Relaxed point defects in BaSr2Ti2O7 (I4/mmm)

Each is one defect in a periodic cell, named by the atoms that it adds and removes. Nearby atoms may have rearranged, and its site needn't be the most stable one. Unless it was free, the lattice is the bulk crystal's, which may come from another functional.

O in place of one Sr atom (Ba9O64Sr17Ti18, charge -3, atomic moments summing to 0.8 μB), loosely relaxed in r2SCAN:
108
Lattice="11.8333 0 0 0 11.8333 0 5.9166 5.9166 10.2633" pbc="T T T"
Ba 2.006 1.99 0.002
Ba 5.942 1.985 0.007
Ba 9.868 1.977 0.026
O 0.032 3.945 0.019
Ba 9.872 5.916 0.009
O 0.033 7.88 0.007
Ba 2.005 9.839 0.002
Ba 5.942 9.843 0.006
Ba 9.867 9.854 0.027
O 3.961 11.828 0.023
O 7.914 11.828 0.016
O 7.909 3.947 0.074
O 3.974 3.962 0.07
O 3.972 7.863 0.076
O 7.908 7.877 0.075
O 11.857 1.982 2.049
Ti 3.975 3.948 2.034
Ti 7.91 3.951 2.049
Ti 3.975 7.879 2.032
Ti 7.911 7.886 2.05
O 11.856 9.839 2.046
O 2.019 11.829 1.961
Ti 3.963 11.829 2.034
O 5.9 11.827 1.959
O 3.958 1.972 2.077
O 7.923 1.966 2.092
O 1.992 3.946 2.069
O 5.938 3.94 2.074
O 9.895 3.965 2.073
Ti 11.872 3.954 2.071
O 3.968 5.911 2.074
O 7.904 5.91 2.072
O 11.867 5.913 2.069
O 1.99 7.88 2.071
O 5.938 7.883 2.076
O 9.896 7.859 2.072
Ti 11.871 7.887 2.082
O 3.957 9.851 2.079
O 7.925 9.853 2.092
Ti 7.898 11.836 2.109
O 9.875 11.829 2.098
Ti 11.864 11.836 2.121
Sr 5.942 5.914 3.804
Sr 9.858 5.915 3.815
Sr 13.863 5.913 3.809
Sr 5.911 9.839 3.8
Sr 13.838 9.887 3.827
Sr 5.912 13.819 3.802
Sr 13.835 13.778 3.826
Sr 9.953 9.817 3.879
O 12.084 11.825 3.9
Sr 9.954 13.855 3.876
O 11.878 3.948 4.013
O 3.967 3.961 4.018
O 7.907 3.965 4.021
O 3.966 7.862 4.021
O 7.91 7.853 4.021
O 11.875 7.877 4.015
O 3.938 11.828 4.003
O 7.518 11.826 3.955
O 9.537 11.836 4.98
O 5.932 5.912 6.275
O 9.907 5.91 6.292
O 13.823 5.911 6.282
O 9.864 9.458 6.318
O 13.976 9.725 6.277
O 5.901 9.869 6.286
O 5.9 13.784 6.285
O 13.98 13.932 6.275
O 9.865 14.209 6.312
Sr 3.973 3.966 6.482
Sr 7.897 3.984 6.487
Sr 11.861 3.987 6.486
Sr 11.86 7.848 6.49
Sr 3.974 7.868 6.483
Sr 7.9 7.851 6.488
Sr 3.966 11.84 6.47
Sr 7.773 11.835 6.464
Ti 9.916 9.886 8.075
Ti 13.786 9.897 8.103
O 9.834 11.83 8.136
Ti 9.913 13.795 8.067
Ti 13.784 13.78 8.103
O 7.906 5.913 8.216
O 11.869 5.911 8.232
Ti 13.83 5.921 8.243
O 15.799 5.913 8.224
O 5.935 7.888 8.223
O 11.872 9.798 8.231
Ti 5.916 9.861 8.227
O 7.909 9.856 8.205
O 5.905 11.825 8.25
O 13.893 11.828 8.216
Ti 5.913 13.821 8.235
O 7.911 13.804 8.201
O 11.871 13.859 8.228
O 5.935 15.769 8.22
Ti 5.931 5.925 8.257
Ti 9.88 5.918 8.253
O 9.885 7.845 8.334
O 13.838 7.874 8.25
O 15.809 9.845 8.26
O 15.809 13.814 8.261
O 9.884 15.806 8.337
O 13.837 15.777 8.251
O 5.931 5.911 10.206
Ba 7.932 11.832 10.243
Ba 11.853 11.832 10.187

O in place of one Ti atom (Ba9O64Sr18Ti17, charge -2), loosely relaxed in r2SCAN:
108
Lattice="11.8333 0 0 0 11.8333 0 5.9166 5.9166 10.2633" pbc="T T T"
Ba 1.878 1.925 0.048
Ba 9.924 1.917 0.053
Ba 1.88 9.901 0.054
Ba 9.944 9.935 0.077
O 3.835 11.829 0.059
O 11.753 2.219 1.946
O 7.848 1.99 2.043
Ti 3.942 3.944 2.023
O 5.879 3.927 2.04
Ti 7.9 3.948 2.037
O 1.974 4 2.039
O 3.962 5.911 2.017
O 7.83 5.924 2.029
O 11.79 5.923 1.988
O 1.985 7.823 2.033
Ti 3.96 7.873 2.016
O 5.89 7.905 2.025
O 11.815 9.655 2.039
O 5.842 11.842 2.018
O 3.872 1.963 2.056
O 9.806 4.01 2.05
Ti 11.855 3.978 2.1
Ti 7.912 7.902 2.071
O 9.816 7.857 2.06
Ti 11.863 7.881 2.098
O 3.905 9.865 2.065
O 7.855 9.855 2.057
Ti 4.018 11.832 2.088
Ti 7.946 11.841 2.089
O 1.849 11.687 2.24
O 9.719 11.852 2.171
O 12.407 12.075 2.864
Sr 9.998 9.907 3.726
Sr 9.901 13.836 3.709
Sr 5.902 5.917 3.759
Sr 9.861 5.922 3.784
Sr 13.813 5.91 3.797
Sr 13.85 9.713 3.81
Sr 5.927 9.861 3.795
Sr 5.926 13.811 3.798
Sr 13.837 13.873 3.81
O 3.901 3.947 3.979
O 7.882 3.941 3.98
O 11.83 3.992 4.029
O 11.85 7.799 4.03
O 3.924 7.858 3.977
O 7.858 7.875 3.982
O 7.738 11.849 4.015
O 3.97 11.858 4.012
O 12.206 11.54 4.225
O 5.901 5.904 6.158
O 5.896 9.876 6.224
O 9.887 9.876 6.243
O 5.898 13.809 6.23
O 9.908 13.771 6.233
O 9.893 5.917 6.255
O 13.735 5.921 6.271
O 13.818 9.789 6.29
O 13.778 13.841 6.27
Sr 7.84 3.942 6.433
Sr 7.847 7.899 6.437
Sr 7.843 11.835 6.443
Sr 3.954 3.951 6.453
Sr 11.846 3.961 6.48
Sr 3.962 7.883 6.454
Sr 11.839 7.869 6.48
Sr 3.947 11.837 6.46
Sr 11.851 11.847 6.575
O 7.901 5.914 8.122
O 15.742 5.916 8.141
O 5.911 7.907 8.129
O 5.906 11.84 8.15
O 5.908 15.76 8.14
Ti 5.911 5.919 8.18
Ti 9.829 5.918 8.165
O 11.801 5.912 8.248
Ti 13.817 5.923 8.222
O 9.845 7.883 8.196
O 13.794 7.878 8.235
Ti 13.818 9.843 8.21
Ti 5.9 9.863 8.216
O 7.895 9.856 8.169
Ti 9.834 9.851 8.178
O 11.825 9.855 8.214
O 15.765 9.856 8.206
O 9.851 11.829 8.209
O 13.802 11.828 8.198
Ti 5.9 13.815 8.212
O 7.897 13.808 8.167
Ti 9.836 13.82 8.179
O 11.823 13.809 8.223
Ti 13.819 13.838 8.234
O 15.763 13.812 8.192
O 9.846 15.773 8.188
O 13.799 15.782 8.22
O 5.918 5.92 9.98
O 5.919 9.907 10.141
Ba 7.875 11.834 10.24
O 5.912 13.786 10.163
O 13.805 13.821 10.235
O 13.805 5.911 10.252
Ba 11.817 7.882 10.253
O 9.839 9.843 10.257
O 13.794 9.855 10.262
Ba 11.83 11.834 10.253
Ba 15.777 11.841 10.258
O 9.843 13.819 10.253
Ba 11.821 15.786 10.259

O in place of one Ti atom (Ba9O64Sr18Ti17, charge -4), loosely relaxed in r2SCAN:
108
Lattice="11.8333 0 0 0 11.8333 0 5.9166 5.9166 10.2633" pbc="T T T"
Ba 1.889 1.893 0.056
Ba 9.938 1.884 0.07
Ba 1.883 9.944 0.066
Ba 9.928 9.936 0.063
O 3.992 2.003 2.018
O 11.863 2.139 2.029
O 2 3.996 2.019
Ti 3.971 3.973 1.99
O 5.921 3.961 1.997
O 3.954 5.923 2
O 7.869 5.909 2
O 11.827 5.917 1.977
O 9.825 7.836 2.019
O 5.906 7.87 1.999
Ti 7.857 7.856 2.004
O 11.796 9.689 2.022
O 7.832 9.829 2.021
O 5.916 11.834 1.976
O 9.685 11.803 2.024
O 2.137 11.868 2.028
O 7.865 1.991 2.07
Ti 7.924 3.9 2.101
Ti 11.853 3.932 2.087
O 9.837 3.958 2.063
O 1.987 7.87 2.065
Ti 3.901 7.926 2.092
Ti 11.808 7.897 2.096
O 3.956 9.842 2.06
Ti 7.894 11.808 2.109
Ti 3.928 11.853 2.091
Sr 5.911 5.912 3.741
Sr 9.775 9.774 3.729
Sr 13.517 10.148 3.746
Sr 10.148 13.517 3.748
Sr 13.894 13.899 3.726
Sr 9.874 5.902 3.773
Sr 13.786 5.921 3.775
Sr 5.895 9.864 3.773
Sr 5.914 13.798 3.773
O 3.958 3.96 3.96
O 7.828 4.009 3.98
O 11.87 4.036 4.011
O 4.003 7.83 3.976
O 11.781 7.804 4.014
O 7.871 7.873 3.962
O 7.795 11.781 4.018
O 4.042 11.875 4.01
O 11.323 11.33 4.4
O 12.36 12.352 4.439
O 5.909 5.92 6.135
O 9.882 5.914 6.221
O 13.773 5.922 6.22
O 5.917 9.886 6.222
O 5.92 13.769 6.222
O 9.745 9.748 6.289
O 13.801 9.851 6.259
O 9.853 13.806 6.259
O 13.927 13.928 6.295
Sr 7.885 3.931 6.431
Sr 3.949 3.957 6.431
Sr 3.925 7.89 6.43
Sr 7.863 7.865 6.431
Sr 11.832 3.951 6.452
Sr 11.831 7.862 6.453
Sr 3.935 11.83 6.452
Sr 7.861 11.832 6.456
Sr 11.813 11.816 6.658
Ti 5.909 5.912 8.145
O 7.901 5.906 8.105
O 15.753 5.92 8.106
O 5.903 7.904 8.109
O 5.915 15.756 8.104
Ti 9.845 5.914 8.208
O 11.825 5.914 8.167
Ti 13.812 5.901 8.216
O 9.845 7.871 8.224
O 13.805 7.892 8.182
Ti 5.906 9.846 8.205
O 7.868 9.846 8.226
Ti 9.814 9.82 8.181
O 11.812 9.832 8.21
Ti 13.824 9.818 8.219
O 15.771 9.855 8.177
O 5.911 11.829 8.168
O 9.829 11.814 8.21
O 13.821 11.851 8.205
Ti 5.892 13.815 8.21
O 7.891 13.809 8.183
Ti 9.81 13.829 8.215
O 11.851 13.825 8.204
Ti 13.817 13.827 8.188
O 15.794 13.811 8.225
O 9.853 15.772 8.176
O 13.809 15.795 8.225
O 5.911 5.914 9.948
O 9.861 5.898 10.171
O 13.794 5.935 10.163
O 13.823 9.838 10.205
O 5.894 9.863 10.176
O 5.931 13.8 10.171
O 9.837 13.824 10.21
O 13.814 13.818 10.249
Ba 11.834 7.873 10.257
O 9.845 9.847 10.256
Ba 7.867 11.838 10.253
Ba 11.829 11.832 10.253
Ba 15.783 11.823 10.255
Ba 11.82 15.787 10.256

O in place of one Ti atom (Ba9O64Sr18Ti17, charge -1, atomic moments summing to 0.9 μB), loosely relaxed in r2SCAN:
108
Lattice="11.8333 0 0 0 11.8333 0 5.9166 5.9166 10.2633" pbc="T T T"
Ba 1.896 1.946 0.024
O 3.929 3.932 0.005
O 3.929 7.898 0
Ba 1.898 9.883 0.026
Ba 9.942 1.909 0.073
Ba 9.94 9.926 0.076
O 3.841 11.832 0.075
O 3.869 1.952 2.05
O 7.854 1.984 2.045
Ti 3.943 3.949 2.01
O 5.889 3.922 2.036
Ti 7.899 3.939 2.038
O 1.98 4.004 2.036
O 9.829 3.977 2.045
O 3.965 5.915 2.028
O 7.845 5.917 2.033
O 11.811 5.918 2.013
O 1.98 7.831 2.04
Ti 3.946 7.871 2.015
O 5.891 7.908 2.033
O 9.827 7.856 2.047
O 3.868 9.879 2.047
O 7.856 9.851 2.046
O 5.86 11.833 2.017
O 11.838 2.157 2.101
Ti 11.853 3.966 2.089
Ti 7.901 7.891 2.051
Ti 11.854 7.873 2.1
O 11.838 9.678 2.1
Ti 4.07 11.83 2.05
Ti 7.959 11.837 2.093
O 1.734 11.835 2.237
O 9.731 11.835 2.191
O 12.257 11.841 2.629
Sr 9.894 9.832 3.741
Sr 9.889 13.842 3.741
Sr 5.903 5.912 3.761
Sr 9.862 5.914 3.786
Sr 13.815 5.91 3.806
Sr 13.862 9.746 3.815
Sr 5.919 9.847 3.795
Sr 5.926 13.818 3.8
Sr 13.853 13.932 3.817
O 3.921 3.935 3.976
O 7.887 3.933 3.975
O 11.836 4.042 4.031
O 11.838 7.798 4.034
O 3.92 7.896 3.976
O 7.882 7.898 3.974
O 3.912 11.835 3.98
O 7.738 11.831 4.017
O 12.151 11.828 4.045
O 5.907 5.915 6.17
O 5.901 9.873 6.243
O 9.894 9.887 6.241
O 5.9 13.788 6.245
O 9.898 13.766 6.242
O 9.886 5.912 6.258
O 13.755 5.92 6.283
O 13.783 9.84 6.272
O 13.78 13.815 6.272
Sr 7.843 3.943 6.437
Sr 7.844 7.882 6.439
Sr 3.958 3.965 6.46
Sr 11.855 3.958 6.477
Sr 3.964 7.87 6.459
Sr 11.847 7.872 6.479
Sr 3.946 11.84 6.452
Sr 7.839 11.84 6.453
Sr 11.861 11.837 6.547
O 7.905 5.911 8.135
O 5.912 7.907 8.147
O 5.911 15.755 8.149
Ti 5.917 5.919 8.194
Ti 9.838 5.916 8.15
O 11.804 5.913 8.248
Ti 13.825 5.922 8.23
O 15.748 5.917 8.164
O 9.846 7.884 8.195
O 13.804 7.885 8.224
Ti 13.821 9.848 8.216
Ti 5.901 9.861 8.206
O 7.895 9.854 8.178
Ti 9.843 9.852 8.17
O 11.824 9.855 8.218
O 15.765 9.854 8.196
O 5.906 11.83 8.185
O 9.854 11.827 8.206
O 13.804 11.827 8.205
Ti 5.902 13.815 8.215
O 7.895 13.807 8.181
Ti 9.843 13.814 8.174
O 11.822 13.803 8.22
Ti 13.822 13.831 8.229
O 15.766 13.811 8.196
O 9.847 15.771 8.193
O 13.804 15.777 8.221
O 5.934 5.914 10
Ba 11.83 7.892 10.244
O 5.912 9.871 10.202
Ba 7.878 11.832 10.24
Ba 11.831 11.832 10.25
O 5.911 13.793 10.196
O 13.801 13.815 10.242
Ba 11.829 15.773 10.246
O 13.81 5.914 10.253
O 13.803 9.853 10.254
Ba 15.779 11.835 10.256

O in place of one Ti atom (Ba9O64Sr18Ti17, charge -3, atomic moments summing to 0.9 μB), loosely relaxed in r2SCAN:
108
Lattice="11.8333 0 0 0 11.8333 0 5.9166 5.9166 10.2633" pbc="T T T"
Ba 1.882 1.885 0.067
Ba 9.948 1.877 0.071
Ba 9.939 9.945 0.074
Ba 1.875 9.952 0.071
O 3.986 2.004 2.022
O 2 3.991 2.021
Ti 3.968 3.97 1.998
O 5.92 3.959 2.006
O 3.956 5.924 2.005
O 7.866 5.906 2.005
O 11.829 5.916 1.988
O 9.823 7.84 2.021
O 5.903 7.87 2.006
Ti 7.857 7.857 2.006
O 7.837 9.827 2.022
O 5.912 11.832 1.987
O 7.873 1.988 2.059
O 11.857 2.129 2.076
Ti 7.913 3.911 2.079
Ti 11.853 3.927 2.09
O 9.838 3.953 2.056
O 1.985 7.875 2.057
Ti 3.909 7.914 2.077
Ti 11.806 7.903 2.092
O 11.802 9.702 2.075
O 3.95 9.842 2.057
Ti 7.899 11.806 2.096
O 9.697 11.807 2.076
O 2.126 11.86 2.078
Ti 3.925 11.854 2.092
Sr 5.91 5.911 3.745
Sr 9.75 9.748 3.731
Sr 13.653 10.003 3.731
Sr 10.01 13.659 3.731
Sr 13.91 13.918 3.733
Sr 9.874 5.903 3.771
Sr 13.785 5.922 3.774
Sr 5.903 9.881 3.77
Sr 5.915 13.781 3.772
O 3.948 3.95 3.966
O 7.861 3.962 3.977
O 11.858 4.045 4.016
O 11.798 7.786 4.016
O 3.963 7.868 3.976
O 7.873 7.879 3.967
O 7.789 11.804 4.018
O 4.036 11.861 4.018
O 11.36 11.365 4.294
O 12.306 12.301 4.302
O 5.913 5.916 6.136
O 9.882 5.916 6.225
O 13.773 5.912 6.227
O 5.912 9.879 6.224
O 13.783 9.885 6.248
O 5.912 13.782 6.226
O 9.88 13.779 6.249
O 9.812 9.816 6.264
O 13.85 13.851 6.269
Sr 7.884 3.942 6.431
Sr 3.949 3.957 6.429
Sr 3.929 7.884 6.431
Sr 7.866 7.867 6.431
Sr 11.828 3.943 6.454
Sr 11.83 7.878 6.452
Sr 3.944 11.835 6.455
Sr 7.867 11.83 6.455
Sr 11.83 11.834 6.685
O 7.902 5.909 8.109
O 15.754 5.916 8.109
O 5.905 7.905 8.107
O 5.914 15.757 8.108
Ti 5.907 5.913 8.155
Ti 9.841 5.919 8.2
O 11.828 5.913 8.176
Ti 13.813 5.905 8.205
O 9.847 7.882 8.201
O 13.806 7.893 8.177
Ti 5.912 9.846 8.198
O 7.879 9.847 8.201
Ti 9.825 9.831 8.192
O 11.816 9.846 8.216
Ti 13.828 9.822 8.221
O 15.768 9.852 8.175
O 5.91 11.831 8.178
O 9.843 11.818 8.216
O 13.815 11.846 8.22
Ti 5.897 13.816 8.202
O 7.89 13.811 8.175
Ti 9.815 13.834 8.221
O 11.845 13.816 8.222
Ti 13.819 13.827 8.205
O 15.78 13.816 8.207
O 9.85 15.77 8.176
O 13.812 15.782 8.207
O 5.911 5.914 9.959
O 9.847 5.906 10.182
O 13.809 5.925 10.18
O 5.903 9.85 10.182
O 13.822 9.835 10.212
O 5.922 13.812 10.182
O 9.833 13.825 10.213
O 13.812 13.815 10.25
Ba 11.833 7.863 10.257
O 9.846 9.848 10.251
Ba 7.86 11.837 10.253
Ba 11.827 11.83 10.256
Ba 15.794 11.821 10.257
Ba 11.817 15.798 10.259

Ba in place of one O atom (Ba10O62Sr18Ti18, charge +4), loosely relaxed in r2SCAN:
108
Lattice="11.8333 0 0 0 11.8333 0 5.9166 5.9166 10.2633" pbc="T T T"
Ba 9.854 1.963 0.014
O 0.038 3.866 0.013
O 0.037 7.968 0.014
Ba 9.854 9.869 0.014
O 3.901 11.835 0.072
O 11.838 11.832 0.077
O 7.962 11.835 0.162
O 9.868 4.062 1.936
O 7.816 5.919 1.932
O 9.867 7.773 1.936
Ti 11.862 11.831 1.858
O 3.948 1.993 2.034
O 1.997 3.937 2.007
O 5.901 3.942 2
Ti 7.834 3.981 1.966
Ti 11.901 3.985 1.989
O 3.951 5.921 2.01
O 11.922 5.918 1.953
Ti 7.832 7.841 1.969
Ti 11.9 7.839 1.99
O 1.996 7.901 2.008
O 5.9 7.897 2.002
O 3.947 9.849 2.035
O 7.913 1.998 2.092
Ti 3.972 3.957 2.084
Ti 3.97 7.876 2.086
O 7.916 9.845 2.093
Ti 4.007 11.833 2.065
O 5.918 11.835 2.053
Ti 7.923 11.829 2.056
O 11.815 1.924 2.241
O 11.812 9.916 2.244
O 1.869 11.837 2.28
O 9.912 11.84 2.384
Sr 9.803 2.537 3.67
Sr 9.804 9.295 3.669
Sr 5.959 5.914 3.772
Sr 9.864 5.914 3.752
Sr 13.796 5.915 3.777
Sr 13.931 9.766 3.78
Sr 5.941 9.876 3.803
Sr 5.94 13.788 3.803
Sr 13.933 13.904 3.782
O 7.879 4.065 3.934
O 11.834 4.056 3.94
O 7.876 7.773 3.935
O 11.835 7.78 3.94
O 3.944 3.966 3.962
O 3.945 7.872 3.963
O 3.976 11.838 3.993
O 7.693 11.837 4.115
Ba 9.95 11.834 5.011
O 9.896 9.626 6.145
O 9.897 14.036 6.147
O 5.892 5.915 6.236
O 9.876 5.914 6.264
O 13.844 5.915 6.256
O 5.853 9.858 6.306
O 13.84 9.913 6.275
O 5.852 13.807 6.306
O 13.842 13.755 6.277
Sr 3.966 3.918 6.447
Sr 7.919 3.935 6.443
Sr 11.837 3.94 6.445
Sr 3.967 7.915 6.447
Sr 7.917 7.895 6.443
Sr 11.836 7.891 6.445
Sr 3.953 11.834 6.485
Sr 7.475 11.833 6.603
Sr 12.281 11.836 6.768
O 9.885 11.832 7.877
Ti 5.931 5.915 8.075
Ti 9.874 5.916 8.145
Ti 13.829 5.918 8.103
O 7.883 5.914 8.19
O 11.862 5.916 8.223
O 15.792 5.916 8.222
O 5.93 7.86 8.22
O 9.87 7.873 8.214
O 13.82 7.87 8.208
Ti 5.908 9.798 8.24
Ti 9.881 9.85 8.192
O 7.883 9.867 8.161
O 11.858 9.866 8.182
O 7.883 13.797 8.162
Ti 9.881 13.817 8.194
O 11.859 13.8 8.184
Ti 5.908 13.864 8.241
O 5.929 15.801 8.22
O 9.871 15.789 8.215
O 13.82 15.797 8.211
Ti 13.862 9.794 8.265
O 15.783 9.786 8.259
O 5.842 11.831 8.299
O 13.921 11.833 8.327
Ti 13.861 13.873 8.269
O 15.782 13.878 8.26
O 9.868 9.906 10.114
O 9.868 13.761 10.116
Ba 7.954 7.891 10.238
O 13.783 9.811 10.245
Ba 7.922 11.834 10.214
Ba 11.812 11.833 10.229
Ba 15.799 11.833 10.244
O 13.781 13.857 10.247
Ba 7.954 15.775 10.239
Ba 11.822 7.855 10.251
Ba 11.823 15.813 10.252

Sr in place of one O atom (Ba9O62Sr19Ti18, charge +4), loosely relaxed in r2SCAN:
108
Lattice="11.8333 0 0 0 11.8333 0 5.9166 5.9166 10.2633" pbc="T T T"
Ba 9.85 1.972 0.001
O 0.036 7.958 -0.001
Ba 9.85 9.861 0.003
O 3.906 11.835 0.054
O 11.803 11.833 0.103
O 8.007 11.835 0.222
O 9.875 4.045 1.949
O 11.917 5.917 1.948
O 9.874 7.791 1.948
Ti 11.858 11.831 1.89
O 3.951 1.987 2.029
O 2.009 3.944 1.996
O 5.913 3.93 2.01
Ti 7.855 3.977 1.981
Ti 11.9 3.982 1.985
O 3.974 5.92 2.011
O 7.828 5.919 1.953
Ti 11.899 7.846 1.988
O 2.008 7.891 1.997
O 5.913 7.908 2.01
Ti 7.856 7.85 1.985
O 3.951 9.854 2.029
O 7.94 1.983 2.111
Ti 3.979 3.959 2.088
Ti 3.978 7.875 2.088
O 7.941 9.858 2.112
Ti 4.011 11.834 2.071
O 5.935 11.835 2.057
Ti 7.915 11.831 2.096
O 11.838 1.946 2.19
O 11.838 9.89 2.191
O 1.863 11.835 2.306
O 9.989 11.833 2.626
Sr 9.856 2.446 3.667
Sr 9.877 5.921 3.748
Sr 9.856 9.382 3.668
Sr 5.972 5.914 3.777
Sr 13.798 5.915 3.763
Sr 13.927 9.754 3.774
Sr 5.947 9.875 3.813
Sr 5.949 13.791 3.813
Sr 13.926 13.913 3.777
O 7.905 4.044 3.94
O 11.852 4.044 3.933
O 7.898 7.795 3.941
O 11.857 7.792 3.935
O 3.947 3.959 3.963
O 3.948 7.877 3.964
O 3.988 11.838 3.984
O 7.672 11.835 4.158
Sr 9.783 11.832 5.107
O 9.944 9.702 6.12
O 9.948 13.965 6.12
O 5.901 5.915 6.236
O 13.835 5.916 6.238
O 9.877 5.913 6.259
O 5.845 9.851 6.307
O 13.83 9.911 6.264
O 5.843 13.812 6.308
O 13.833 13.754 6.266
Sr 3.964 3.912 6.443
Sr 7.921 3.927 6.438
Sr 11.827 3.924 6.436
Sr 3.964 7.922 6.444
Sr 7.925 7.904 6.437
Sr 11.821 7.909 6.436
Sr 3.93 11.831 6.478
Sr 7.437 11.833 6.628
Sr 12.181 11.835 6.674
O 9.86 11.833 7.868
Ti 5.928 5.915 8.074
Ti 9.876 5.917 8.143
Ti 13.825 5.916 8.07
O 7.88 5.915 8.193
O 11.862 5.916 8.224
O 15.783 5.915 8.207
O 5.923 7.858 8.22
O 9.868 7.885 8.185
O 13.811 7.869 8.199
Ti 5.884 9.797 8.248
Ti 13.832 9.807 8.245
O 7.885 9.862 8.151
Ti 9.866 9.86 8.195
O 11.857 9.881 8.174
O 7.885 13.803 8.152
Ti 9.867 13.809 8.195
O 11.858 13.786 8.176
Ti 5.884 13.866 8.248
Ti 13.832 13.859 8.248
O 5.922 15.803 8.221
O 9.868 15.78 8.185
O 13.812 15.796 8.201
O 15.772 9.792 8.253
O 5.824 11.83 8.304
O 13.874 11.832 8.277
O 15.772 13.872 8.253
O 9.874 9.907 10.109
O 9.874 13.76 10.109
Ba 7.946 7.885 10.238
Ba 11.831 7.856 10.243
O 13.785 9.816 10.246
Ba 7.921 11.833 10.218
Ba 11.826 11.832 10.234
Ba 15.781 11.834 10.244
O 13.783 13.853 10.248
Ba 7.946 15.781 10.238
Ba 11.83 15.813 10.243
O 5.953 9.792 10.262

Sr in place of one Ti atom (Ba9O63Sr19Ti17, charge -2), loosely relaxed in r2SCAN:
108
Lattice="11.8333 0 0 0 11.8333 0 5.9166 5.9166 10.2633" pbc="T T T"
Ba 1.973 1.976 0.007
Ba 5.915 1.973 0
Ba 9.857 1.976 0.01
Ba 5.915 5.914 -0.001
Ba 9.857 5.917 0.002
Ba 1.975 9.859 0.008
Ba 5.915 9.86 0.002
Ba 9.854 9.858 0.011
O 11.821 5.914 1.95
O 5.913 11.831 1.949
O 5.912 3.967 2.045
O 3.963 5.916 2.045
O 7.857 5.915 2.049
O 5.911 7.86 2.047
Sr 11.83 11.829 1.984
O 3.984 1.992 2.062
O 7.842 1.992 2.06
O 11.816 2.217 2.096
Ti 3.947 3.94 2.073
Ti 7.895 3.944 2.073
O 1.989 3.986 2.061
O 9.833 3.989 2.061
Ti 11.841 4.006 2.126
O 1.988 7.845 2.059
O 9.832 7.842 2.061
Ti 11.84 7.823 2.126
Ti 3.947 7.888 2.07
Ti 7.891 7.889 2.069
O 11.815 9.613 2.141
O 3.986 9.837 2.062
O 7.839 9.837 2.059
O 2.217 11.828 2.105
Ti 4.006 11.833 2.132
Ti 7.823 11.835 2.128
O 9.612 11.826 2.13
Sr 5.912 5.914 3.759
Sr 9.839 5.913 3.813
Sr 13.832 5.914 3.818
Sr 5.916 9.832 3.815
Sr 9.863 9.867 3.816
Sr 13.789 9.879 3.82
Sr 5.914 13.83 3.817
Sr 9.884 13.787 3.821
Sr 13.775 13.778 3.826
O 3.939 3.944 3.999
O 7.885 3.938 4
O 11.835 4.089 4.034
O 11.833 7.718 4.037
O 3.931 7.894 3.999
O 7.893 7.895 3.999
O 4.095 11.829 4.037
O 7.721 11.831 4.037
O 11.864 11.886 4.319
O 5.916 5.914 6.144
O 9.896 5.914 6.246
O 5.911 9.898 6.247
O 13.77 5.912 6.251
O 9.83 9.827 6.271
O 13.838 9.822 6.274
O 5.912 13.771 6.251
O 9.82 13.838 6.277
O 13.844 13.842 6.281
Sr 3.936 3.941 6.452
Sr 7.892 3.942 6.454
Sr 11.831 3.994 6.485
Sr 11.833 7.837 6.485
Sr 3.941 7.89 6.453
Sr 7.887 7.892 6.453
Sr 3.989 11.837 6.486
Sr 7.834 11.836 6.485
Sr 11.829 11.828 6.577
Ti 5.914 5.92 8.11
O 7.905 5.917 8.117
O 15.762 5.915 8.118
O 5.915 7.906 8.118
O 5.914 15.762 8.117
Ti 9.85 5.919 8.226
O 11.835 5.915 8.2
Ti 13.815 5.918 8.229
O 9.851 7.893 8.21
O 13.814 7.891 8.215
O 11.831 9.842 8.214
Ti 5.915 9.854 8.226
O 7.893 9.853 8.21
Ti 9.85 9.854 8.198
Ti 13.809 9.853 8.201
O 15.772 9.853 8.214
O 5.913 11.836 8.201
O 9.842 11.832 8.213
O 13.818 11.831 8.212
Ti 5.914 13.82 8.229
O 7.89 13.814 8.218
Ti 9.848 13.814 8.199
O 11.831 13.818 8.211
Ti 13.81 13.814 8.203
O 15.773 13.814 8.221
O 9.852 15.772 8.216
O 13.812 15.772 8.22
O 5.916 5.913 9.943
O 9.854 5.917 10.178
O 13.813 5.917 10.187
O 5.916 9.858 10.179
O 5.915 13.817 10.191
O 9.85 9.851 10.255
O 13.811 9.852 10.255
Ba 7.889 11.832 10.262
O 9.852 13.812 10.257
O 13.808 13.811 10.258
